Computed properties of Ca2Y3LuO8 (Cm)

This crystal was built from CaLu2O4 (Cmcm; itself a constructed crystal) by replacing 75% of the Lu by Y in an ordered pattern.

Method
We optimised the atoms and lattice with plane-wave r2SCAN in VASP, keeping the symmetry. We then ran the hybrid HSE06 (VASP) on the result. For comparison we relaxed it with PBEsol (VASP).

Computing times, on virtual CPUs of a shared Intel Xeon server
Method | k-points | One run
r2SCAN (VASP) | 8×8×3 | not given
r2SCAN (GPAW) | 8×8×3 | 42 min on 8 CPUs
PBEsol (VASP) | 8×8×3 | not given
HSE06 (VASP) | 5×5×2 | not given
One run is the wall time to compute the 14-atom cell from scratch, at fixed geometry with those k-points, plus any analysis of its bands, orbitals and charges, which differs between methods.

Structure
data_Ca2Y3LuO8
_symmetry_space_group_name_H-M 'Cm'
_symmetry_Int_Tables_number 8
_cell_length_a 10.943
_cell_length_b 3.286
_cell_length_c 10.861
_cell_angle_alpha 90
_cell_angle_beta 90.2
_cell_angle_gamma 90
loop_
_atom_site_label
_atom_site_fract_x
_atom_site_fract_y
_atom_site_fract_z
O1 0.0001 0 0.9966
O2 0.0014 0 0.5
O3 0.4659 0 0.2488
O4 0.535 0 0.7524
O5 0.2696 0 0.6141
O6 0.7325 0 0.3865
O7 0.7309 0 0.1116
O8 0.263 0 0.8866
Ca1 0.1133 0 0.2499
Ca2 0.8877 0 0.7528
Y1 0.3671 0 0.0726
Lu1 0.6315 0 0.9263
Y2 0.6334 0 0.5763
Y3 0.3686 0 0.4256

Stability
At 0 K, the machine-learned potential MACE-MPA-0 finds no imaginary vibration in a supercell of 56 atoms.

Properties
Property | r2SCAN | HSE06 | PBEsol
Band gap (eV) | 3.59 | 4.71 | 2.99
Formation energy (eV/atom) | −3.668 | n/a | −3.445
Volume per atom (Å³) | 13.95 | n/a | 13.69
Harmonic-mean electron mass (m_e) | 0.788 | n/a | 0.796

In r2SCAN the gap is indirect; the valence edge is mainly O p; the conduction edge is mainly Y d.